Relaxed structures from a DFT study of an ordered monolayer of the carboxylic acid C19H38O2 (R-COOH → RCOO* + ½ H2, R = octadecyl) on bare W(110)

They can include metastable forms, forms that only their symmetry keeps from distorting, and reference structures, such as a clean host or a free molecule. Many lattices were held, and may come from another functional. Learned potentials proposed many of the starting structures, and made any amorphous part.

A slab (19 C, 37 H, 2 O and 12 W atoms), relaxed in rev-vdW-DF2 with the first 6 atoms held:
70
Lattice="0.9126 5.1624 0 -3.6504 2.5812 0 0 0 54" pbc="T T F"
W -1.825 1.291 1
W -2.738 3.872 1
W 0 3.872 1
W 0 0 3.235
W -0.913 2.581 3.235
W -1.825 5.162 3.235
W -1.821 1.296 5.502
W -2.741 3.869 5.503
W 0 3.873 5.458
W -1.824 5.164 7.589
W -0.911 2.6 7.759
W -2.739 7.728 7.762
O -0.728 2.387 9.843
O -0.184 0.204 9.863
C -0.459 1.299 10.466
C -0.476 1.343 11.97
H -2.981 5.759 12.026
H -1.445 1.776 12.276
H -2.016 4.306 12.336
H -0.425 0.314 12.36
C -2.99 4.786 12.551
C -3.167 4.998 14.058
H -0.496 2.904 14.237
H -1.978 6.802 14.186
H -3.229 4.015 14.567
H -1.089 5.328 14.587
C -2.067 5.833 14.714
C -2.318 6.096 16.202
H -2.027 2.728 16.326
H 0.354 4.023 16.32
H -2.419 5.13 16.735
H -1.166 1.254 16.778
C -2.141 1.771 16.874
C -2.419 2.065 18.35
H -3.391 2.589 18.442
H -1.199 3.85 18.469
H -0.356 2.372 18.939
H -1.63 6.273 18.898
C -1.327 2.899 19.024
C -1.612 3.207 20.495
H -2.584 3.733 20.579
H -0.392 4.993 20.605
H -1.74 2.258 21.052
H 0.448 3.518 21.089
C -0.523 4.046 21.166
C -0.813 4.364 22.634
H -0.515 0.995 22.739
H -1.787 4.886 22.712
H -0.938 3.418 23.198
H -2.404 7.269 23.228
C 0.272 5.211 23.302
C -0.02 5.53 24.77
H -0.991 6.058 24.845
H 0.291 2.152 24.881
H -0.152 4.584 25.332
C 0.156 1.207 25.442
H -2.525 3.257 25.371
C -0.142 1.525 26.909
H -1.112 2.055 26.979
H -2.57 5.891 27.029
H -0.279 0.579 27.469
H -1.736 4.415 27.518
C -2.707 4.944 27.588
H -0.325 3.212 29.119
C -3.008 5.261 29.055
H -1.761 7.049 29.188
H -3.147 4.317 29.613
H -0.949 5.562 29.719
C -1.915 6.095 29.721
H -2.164 6.332 30.768

A slab (19 C, 37 H, 2 O and 12 W atoms), relaxed in rev-vdW-DF2 with the first 6 atoms held:
70
Lattice="0.9126 5.1624 0 -3.6504 2.5812 0 0 0 54" pbc="T T F"
W -1.825 1.291 1
W -2.738 3.872 1
W 0 3.872 1
W 0 0 3.235
W -0.913 2.581 3.235
W -1.825 5.162 3.235
W -2.738 3.872 5.454
W 0.003 3.875 5.499
W -0.917 6.449 5.499
W -0.913 2.578 7.585
W -3.637 2.587 7.748
W -1.846 5.154 7.755
O -1.575 5.031 9.848
O 0.662 5.247 9.825
C -0.445 5.097 10.45
C -0.408 4.924 11.945
H -2.829 2.535 12.074
H -0.465 3.83 12.129
H -1.333 5.347 12.372
H -0.049 1.43 12.476
C -0.068 0.33 12.609
C -2.717 7.719 14.092
H -1.477 2.733 14.213
H -2.748 6.616 14.203
H 0.04 5.516 14.627
H -2.345 4.195 14.694
C -2.367 3.089 14.769
C -2.244 2.674 16.234
H -0.088 2.829 16.331
H -1.368 6.73 16.304
H -3.126 3.038 16.797
C -0.968 3.18 16.906
H -0.938 4.287 16.853
H -0.857 1.63 18.412
C -0.831 2.737 18.362
H -2.324 5.481 18.463
H -1.713 3.082 18.937
C 0.444 3.242 19.038
H 0.468 4.35 18.994
H -3.101 4.262 20.533
C -3.074 5.37 20.491
H -0.917 5.533 20.597
H -0.307 3.131 21.065
H -1.777 6.977 21.14
C -1.801 5.869 21.174
C -1.67 5.404 22.624
H -0.425 0.401 22.748
H -1.695 4.296 22.659
H -2.556 5.74 23.199
H -1.288 1.847 23.284
C -0.401 5.902 23.317
H -0.305 4.328 24.799
C -0.285 5.436 24.768
H -2.693 3.026 24.918
H -1.18 5.766 25.332
H 0.079 1.884 25.447
C 0.06 0.776 25.477
C -3.488 2.889 26.929
H -2.589 6.943 26.958
H -1.337 3.078 27.102
H -0.742 0.631 27.481
H -2.232 4.507 27.629
C -2.243 3.398 27.654
H -2.14 1.816 29.123
C -2.146 2.923 29.105
H 0.016 3.155 29.311
H -3.058 3.229 29.65
C -0.911 3.457 29.828
H -0.92 4.559 29.866
H -0.853 3.088 30.865

A slab (19 C, 37 H, 2 O and 12 W atoms), relaxed in rev-vdW-DF2 with the first 6 atoms held:
70
Lattice="0.9126 5.1624 0 -3.6504 2.5812 0 0 0 54" pbc="T T F"
W -1.825 1.291 1
W -2.738 3.872 1
W 0 3.872 1
W 0 0 3.235
W -0.913 2.581 3.235
W -1.825 5.162 3.235
W -1.822 1.296 5.485
W -2.743 3.866 5.485
W -0.001 3.872 5.479
W -1.822 5.159 7.562
W -0.892 2.615 7.779
W 0.888 5.129 7.778
O -0.627 2.918 9.857
O 0.687 4.775 9.865
C 0.069 3.819 10.455
C 0.165 3.716 11.955
H -1.336 6.543 12.014
H 0.089 2.644 12.209
H -3.142 2.845 12.404
H -0.741 4.188 12.387
C -2.224 6.913 12.561
C -2.107 6.579 14.049
H -0.865 1.574 14.163
H -2.146 5.478 14.177
H -1.718 3.05 14.634
H 0.657 4.389 14.588
C -1.751 1.945 14.715
C -1.635 1.536 16.184
H -3.129 4.27 16.3
H -0.759 5.593 16.257
H -2.521 1.901 16.74
H -0.332 3.149 16.811
C -0.364 2.042 16.865
C -0.244 1.6 18.323
H -0.276 0.493 18.373
H -1.738 4.338 18.442
H -1.13 1.95 18.888
C -2.624 4.681 19.011
H -2.597 5.789 18.971
H -2.526 3.116 20.503
C -2.502 4.224 20.464
H -0.347 4.387 20.591
H 0.259 1.981 21.032
H -1.213 5.835 21.116
C -1.236 4.727 21.157
C -1.117 4.273 22.611
H -1.138 3.165 22.653
H -2.613 7.03 22.732
H -2.007 4.611 23.177
H -0.748 0.726 23.266
C 0.148 4.781 23.303
H 0.256 3.213 24.792
C 0.274 4.321 24.755
H -2.134 1.915 24.878
H -0.615 4.654 25.324
C -3.024 2.248 25.447
H -3.007 3.356 25.41
H -1.996 5.843 26.933
C -1.99 6.951 26.899
H -0.751 1.99 27.041
H 0.762 4.691 27.461
C -1.651 2.309 27.604
H -1.647 3.417 27.571
C -1.531 1.845 29.056
H -0.609 5.901 29.083
H -3.018 4.666 29.223
H -2.435 2.153 29.613
C -0.285 2.387 29.754
H -0.298 3.49 29.785
H -0.208 2.025 30.791

A slab (38 C, 74 H, 4 O and 28 W atoms), relaxed in rev-vdW-DF2 with the first 14 atoms held:
144
Lattice="0 7.7436 0 -6.3882 2.5812 0 0 0 54" pbc="T T F"
W -1.825 1.291 1
W -5.476 3.872 1
W -2.738 3.872 1
W 0 3.872 1
W -3.65 6.453 1
W -0.913 6.453 1
W -4.563 9.034 1
W 0 0 3.235
W -3.65 2.581 3.235
W -0.913 2.581 3.235
W -4.563 5.162 3.235
W -1.825 5.162 3.235
W -5.476 7.744 3.235
W -2.738 7.744 3.235
W -1.832 1.304 5.475
W -5.464 3.86 5.49
W -2.75 3.886 5.488
W -6.38 6.442 5.483
W -3.669 6.469 5.506
W -0.911 6.451 5.482
W -4.55 9.014 5.505
W -0.91 2.584 7.632
W -1.795 5.157 7.606
W -0.025 7.752 7.605
W -3.636 2.589 7.724
W -4.582 5.158 7.741
W -2.71 7.736 7.755
W -5.504 7.758 7.799
O -3.858 2.768 9.803
O -2.968 7.751 9.796
O -4.318 4.963 9.852
O -5.207 7.749 9.884
C -4.045 3.862 10.444
C -4.063 7.722 10.459
H -2.205 2.436 11.707
H -2.239 6.323 11.826
C -3.853 3.813 11.935
H -1.703 4.116 11.878
C -3.948 7.627 11.958
H -1.825 8.01 12.025
C -2.418 3.365 12.264
H -4.702 6.899 12.308
H -4.575 3.084 12.351
H -4.082 4.795 12.374
C -2.528 7.235 12.379
H -4.244 8.6 12.396
H -0.525 1.784 13.456
H -0.653 5.673 13.568
H -0.048 3.464 13.699
C -2.184 3.137 13.755
H -0.192 7.357 13.802
C -2.323 7.006 13.874
H -2.896 2.372 14.125
C -0.754 2.687 14.054
H -3.025 6.231 14.24
C -0.884 6.573 14.168
H -2.41 4.057 14.325
H -2.565 7.923 14.444
H -5.228 3.624 15.214
H -5.33 7.513 15.27
H -4.743 5.304 15.447
C -0.492 2.403 15.533
H -4.839 9.192 15.501
C -0.587 6.288 15.64
C -5.448 4.53 15.811
H -1.199 1.629 15.889
C -5.534 8.415 15.878
H -1.283 5.51 16.012
H -0.714 3.308 16.129
H -0.796 7.19 16.246
H -3.525 2.877 16.95
H -3.581 6.754 16.976
H -3.027 4.555 17.173
H -3.077 8.43 17.194
C -5.166 4.248 17.287
C -5.216 8.125 17.345
C -3.732 3.786 17.547
C -3.777 7.662 17.578
H -5.873 3.48 17.656
H -5.914 7.354 17.724
H -5.375 5.157 17.883
H -5.413 9.029 17.952
H -1.8 2.132 18.671
H -1.828 6.005 18.687
H -1.297 3.808 18.892
H -1.323 7.681 18.905
C -3.435 3.507 19.02
C -3.462 7.379 19.047
C -2.001 3.041 19.27
C -2.025 6.914 19.286
H -4.141 2.741 19.397
H -4.163 6.612 19.43
H -3.637 4.416 19.617
H -3.659 8.287 19.648
H -0.059 1.391 20.391
H -0.078 5.262 20.404
H -5.949 5.65 20.615
H -5.965 9.521 20.624
C -1.699 2.76 20.741
C -1.716 6.633 20.757
C -0.264 2.299 20.99
C -0.28 6.171 21.002
H -2.402 1.992 21.119
H -2.417 5.865 21.137
H -1.902 3.669 21.34
H -1.917 7.541 21.357
H -4.701 3.241 22.114
H -4.714 7.115 22.125
H -4.215 4.92 22.353
H -4.227 8.794 22.364
C -6.352 4.598 22.462
C -6.365 8.472 22.474
C -4.916 4.143 22.718
C -4.928 8.018 22.729
H -0.665 1.244 22.835
H -0.677 5.118 22.849
H -0.175 2.923 23.061
H -0.187 6.797 23.073
H -2.959 2.516 23.84
H -2.968 6.392 23.85
H -2.489 4.195 24.108
H -2.5 8.071 24.119
C -4.625 3.852 24.19
C -4.636 7.726 24.201
C -3.187 3.408 24.455
C -3.197 7.283 24.465
H -5.321 3.07 24.551
H -5.33 6.942 24.561
H -4.848 4.751 24.794
H -4.861 8.624 24.806
H -1.208 1.776 25.556
H -1.219 5.648 25.562
C -2.906 3.094 25.925
H -0.753 3.451 25.925
C -2.916 6.967 25.935
H -0.762 7.322 25.934
C -1.466 2.649 26.176
C -1.476 6.52 26.184
H -3.605 2.307 26.264
H -3.615 6.18 26.273
H -3.134 3.983 26.54
H -3.142 7.855 26.552
H -1.3 2.374 27.23
H -1.309 6.243 27.237

A slab (38 C, 74 H, 4 O and 28 W atoms), relaxed in rev-vdW-DF2 with the first 14 atoms held:
144
Lattice="-9.1259 2.5812 0 -0.9126 -5.1624 0 0 0 54" pbc="T T F"
W -2.738 -3.872 1
W -9.126 -1.291 1
W -6.388 -1.291 1
W -3.65 -1.291 1
W -0.913 -1.291 1
W -7.301 1.291 1
W -4.563 1.291 1
W -7.301 -2.581 3.235
W -4.563 -2.581 3.235
W -1.825 -2.581 3.235
W -8.213 0 3.235
W -5.476 0 3.235
W -2.738 0 3.235
W 0 0 3.235
W -5.489 -3.859 5.478
W -2.726 -3.886 5.481
W -9.122 -1.291 5.522
W -6.403 -1.274 5.492
W -3.642 -1.301 5.473
W -0.896 -1.307 5.476
W -7.311 1.309 5.482
W -4.571 -2.582 7.632
W -5.453 0.017 7.623
W -2.774 -0.019 7.605
W -1.85 -2.577 7.714
W -0.023 -0.026 7.731
W -7.277 -2.587 7.759
W -8.197 0.015 7.755
O -1.331 -4.953 9.819
O -1.844 -2.765 9.774
O -7.409 -2.41 9.839
O -8.017 -0.249 9.847
C -1.758 -3.886 10.388
C -7.729 -1.339 10.461
H -2.899 -0.235 11.26
C -2.302 -3.928 11.786
H -2.925 -3.027 11.9
H -8.117 2.05 11.936
C -7.755 -1.363 11.968
C -2.207 -0.02 12.098
H -1.538 -0.896 12.172
H -6.738 -1.103 12.327
H -8.409 -0.539 12.295
H -1.474 -3.83 12.51
H -6.481 1.716 12.487
C -8.213 -2.708 12.562
H -4.328 -1.501 13.122
H -3.755 0.976 13.221
C -2.997 0.186 13.389
H -9.148 0.925 13.809
C -3.682 -1.071 13.913
C -8.694 -2.578 14.014
H -9.429 -1.753 14.077
H -2.917 -1.84 14.136
H -2.322 0.58 14.176
C -8.438 1.313 14.565
H -7.857 -2.271 14.671
H -7.674 0.521 14.699
H -5.341 -0.112 14.916
H -5.67 -2.633 15.014
C -4.517 -0.81 15.165
H -1.342 -2.794 15.634
H -0.86 -0.289 15.708
C -5.093 -2.081 15.781
H -3.897 -0.284 15.918
C -9.201 1.529 15.876
H -4.264 -2.755 16.073
C -0.725 -2.325 16.427
H -8.525 1.958 16.639
H -6.814 -1.146 16.697
H -9.063 -0.484 16.672
H -6.204 1.512 16.839
C -5.982 -1.816 16.993
H -2.417 -1.385 17.396
H -2.774 -3.899 17.458
C -6.553 -3.09 17.611
C -1.601 -2.086 17.661
H -5.409 -1.256 17.758
H -5.722 -3.755 17.917
C -2.204 -3.367 18.245
H -1.007 -1.574 18.442
H -1.385 -4.054 18.537
H -8.285 -2.15 18.504
H -7.699 0.512 18.634
C -7.462 -2.827 18.809
H -3.943 -2.451 19.154
H -3.333 0.199 19.266
C -7.137 1.062 19.413
C -3.114 -3.123 19.451
H -6.899 -2.273 19.586
H -6.314 0.388 19.721
C -2.782 0.755 20.049
H -2.552 -2.577 20.233
H -8.869 2.006 20.301
H -9.217 -0.489 20.428
H -1.952 0.088 20.357
C -8.05 1.325 20.608
H -5.449 -3.5 20.936
H -4.829 -0.847 21.057
C -8.647 0.053 21.208
C -3.706 0.998 21.244
H -7.488 1.874 21.389
H -7.828 -0.63 21.508
C -4.283 -0.288 21.842
H -4.068 -3.611 22.028
H -1.24 -1.574 22.111
H -1.618 -4.061 22.236
H -3.452 -0.951 22.154
C -0.426 -2.263 22.409
H -6.039 0.62 22.723
H -6.35 -1.879 22.853
C -1.028 -3.532 23.009
C -5.21 -0.045 23.034
H -8.979 0.859 23.188
H -9.339 -1.646 23.291
C -5.79 -1.328 23.634
H -4.66 0.51 23.819
H -4.962 -2 23.934
H -2.716 -2.559 23.952
H -2.23 0.129 24.066
C -1.908 -3.264 24.229
H -7.522 -0.397 24.537
H -7.865 -2.897 24.649
C -2.518 -4.53 24.83
C -6.702 -1.079 24.836
H -1.311 -2.741 25.001
H -0.797 -0.083 25.076
C -7.297 -2.355 25.432
H -6.134 -0.54 25.618
H -6.479 -3.037 25.733
H -4.16 -3.545 25.835
H -3.695 -0.888 25.924
C -3.358 -4.268 26.081
H -9.017 -1.405 26.334
H -8.491 1.246 26.442
C -8.209 -2.099 26.633
C -3.058 -0.378 26.666
H -2.729 -3.771 26.843
H -2.274 -1.09 26.97
C -7.904 1.784 27.207
H -7.635 -1.574 27.419
H -3.679 -0.162 27.55
H -7.119 1.094 27.559
H -8.573 1.994 28.056

A slab (38 C, 74 H, 4 O and 28 W atoms), relaxed in rev-vdW-DF2 with the first 14 atoms held:
144
Lattice="4.563 10.3248 0 -3.6504 2.5812 0 0 0 54" pbc="T T F"
W -1.825 1.291 1
W -2.738 3.872 1
W 0 3.872 1
W -0.913 6.453 1
W 1.825 6.453 1
W 0.913 9.034 1
W 3.65 9.034 1
W 0 0 3.235
W -0.913 2.581 3.235
W -1.825 5.162 3.235
W 0.913 5.162 3.235
W 0 7.744 3.235
W 2.738 7.744 3.235
W 1.825 10.325 3.235
W -2.743 3.873 5.462
W -0.005 3.864 5.488
W -0.916 6.452 5.478
W 1.829 6.46 5.481
W 0.918 9.034 5.451
W 3.656 9.039 5.512
W 2.736 11.612 5.515
W -0.877 2.59 7.617
W 0.92 5.156 7.583
W 2.71 7.733 7.605
W -0.027 7.714 7.749
W -3.635 2.613 7.771
W -1.798 5.199 7.78
W 1.813 10.287 7.756
O -0.217 7.389 9.821
O 1.663 10.505 9.833
O -1.429 5.469 9.888
O 1.134 12.689 9.854
C -0.74 6.397 10.447
C 1.45 11.604 10.458
H -0.728 1.475 11.63
H 1.676 6.535 11.713
H -1.539 3.024 11.9
C -0.467 6.322 11.929
C 1.689 11.64 11.938
H 0.83 8.051 11.985
C -1.511 1.97 12.236
H -0.486 5.259 12.225
C 0.859 6.993 12.304
H 1.675 10.605 12.318
H 0.882 12.207 12.433
H -1.309 6.804 12.465
H -2.669 4.586 13.451
H -0.326 9.666 13.538
C -1.161 1.885 13.72
H 0.206 3.562 13.763
C 1.186 6.905 13.792
H 2.499 8.623 13.812
H 3.394 11.147 14.037
C 0.198 2.494 14.061
H 1.209 5.844 14.113
C 2.522 7.562 14.134
H -1.949 2.38 14.32
H 0.378 7.38 14.383
H -0.952 5.083 15.286
H 1.371 10.236 15.351
C 0.553 2.38 15.543
H -1.733 6.639 15.589
C 2.88 7.491 15.617
H 0.558 11.781 15.63
H 0.545 1.313 15.841
C -1.741 5.572 15.89
H -0.754 9.012 15.94
C 0.573 10.719 15.949
H -0.235 2.866 16.15
H 2.082 7.974 16.214
H 0.759 5.6 17.11
H 3.075 10.794 17.163
C -1.385 5.466 17.373
H -0.031 7.152 17.405
C 0.933 10.64 17.431
H -2.293 2.015 17.456
H -1.386 4.401 17.676
C -0.032 6.087 17.713
H 0.942 9.578 17.749
C 2.28 11.276 17.767
H 1.475 3.37 17.977
H 0.138 11.124 18.03
H 2.471 6.137 18.928
H 0.22 1.009 18.981
C 0.328 5.992 19.195
H 1.673 7.686 19.221
C 2.641 11.183 19.248
H -0.581 2.555 19.283
H 0.333 4.928 19.505
C 1.679 6.621 19.531
C -0.573 1.489 19.587
H 2.647 10.118 19.557
H -0.464 6.477 19.798
H 1.847 11.665 19.852
H 0.533 9.26 20.749
H -1.719 4.119 20.806
C 2.039 6.528 21.013
H 3.381 8.226 21.045
C -0.212 1.388 21.069
H 1.131 3.084 21.108
H 2.047 5.464 21.323
H -0.206 0.322 21.372
C -2.513 4.598 21.411
C -0.262 9.741 21.352
H 1.246 7.01 21.617
H -1.006 1.867 21.675
H -0.012 4.651 22.641
H 2.24 9.801 22.585
C 0.094 9.644 22.835
C -2.158 4.495 22.893
H -0.819 6.193 22.949
H 1.433 11.344 22.886
H 0.102 8.578 23.14
H -2.151 3.428 23.194
C -0.811 5.125 23.245
C 1.44 10.277 23.185
H 2.946 7.54 23.436
H 0.696 2.39 23.497
H 3.93 10.345 24.441
H 1.682 5.193 24.497
C -0.464 5.013 24.729
C 1.784 10.169 24.671
H -1.454 1.553 24.753
H 0.858 6.724 24.811
H -0.45 3.944 25.02
H 1.795 9.101 24.966
C 3.121 10.807 25.041
C 0.873 5.653 25.098
H -1.27 5.477 25.33
H 0.977 10.637 25.268
H -2.594 3.172 26.308
H -0.277 8.356 26.358
C 3.46 10.686 26.528
C 1.216 5.533 26.584
H 0.2 2.105 26.67
H 2.508 7.284 26.727
H 3.489 9.616 26.807
C 0.226 1.024 26.89
H 1.25 4.462 26.863
C 2.542 6.202 26.944
H 2.644 11.133 27.125
H 0.398 5.976 27.183
H -3.186 3.487 27.958
H -0.865 8.664 28.012

A slab (19 C, 37 H, 2 O and 16 W atoms), relaxed in rev-vdW-DF2 with the first 8 atoms held:
74
Lattice="-5.4756 0 0 -0.9126 -5.1624 0 0 0 54" pbc="T T F"
W -5.476 -3.872 1
W -2.738 -3.872 1
W -3.65 -1.291 1
W -0.913 -1.291 1
W -4.563 -2.581 3.235
W -1.825 -2.581 3.235
W -2.738 0 3.235
W 0 0 3.235
W -5.487 -3.89 5.476
W -2.725 -3.86 5.493
W -3.654 -1.292 5.5
W -0.914 -1.3 5.496
W -2.657 -0.004 7.621
W -6.369 -5.099 7.738
W -1.842 -2.605 7.726
W -4.644 -2.542 7.667
O -3.309 -2.403 9.358
O -3.928 -0.122 9.357
C -4.304 -1.449 9.603
H -1.217 -0.398 10.338
H -5.525 -2.633 10.89
C -5.025 -1.649 10.919
C -0.553 -0.538 11.218
H -0.926 -4.743 11.339
H -4.26 -1.7 11.719
H -3.944 -4.657 11.855
H -1.982 -1.743 12.302
C -1.413 -0.803 12.45
C -3.294 -4.817 12.738
H -2.716 -3.88 12.857
H -0.765 -0.974 13.331
H -5.796 -3.763 13.4
H -3.805 -0.823 13.88
C -4.149 -5.04 13.985
C -5.123 -3.898 14.269
H -4.557 -2.95 14.361
H -2.149 -2.858 14.943
H -2.575 -0.023 14.862
H -1.039 -5.064 15.445
C -5.958 -4.11 15.531
C -1.469 -2.976 15.809
H -0.914 -2.02 15.888
H -5.284 -4.233 16.401
H -3.969 -1.946 16.486
H -2.845 -4.144 17.003
C -2.295 -3.185 17.078
C -3.288 -2.056 17.352
H -2.738 -1.096 17.425
H -1.616 -3.297 17.946
H -0.313 -1.025 18.033
H -4.66 -3.223 18.55
C -4.112 -2.263 18.623
C -5.106 -1.135 18.898
H -4.557 -0.175 18.972
H -3.43 -2.373 19.489
H -2.128 -0.103 19.596
H -1 -2.305 20.095
C -0.45 -1.346 20.171
H -1.804 -4.422 20.534
C -1.441 -0.219 20.457
H -5.24 -1.461 21.033
H -4.848 -4.351 21.175
H -2.808 -1.395 21.651
C -2.256 -0.438 21.732
C -4.158 -4.475 22.032
H -3.608 -3.516 22.119
H -1.568 -0.559 22.592
H -1.179 -3.428 22.77
H -4.604 -0.502 23.214
C -4.969 -4.708 23.307
C -5.954 -3.579 23.608
H -5.423 -2.625 23.769
H -4.275 -4.836 24.159
H -1.075 -3.787 24.511
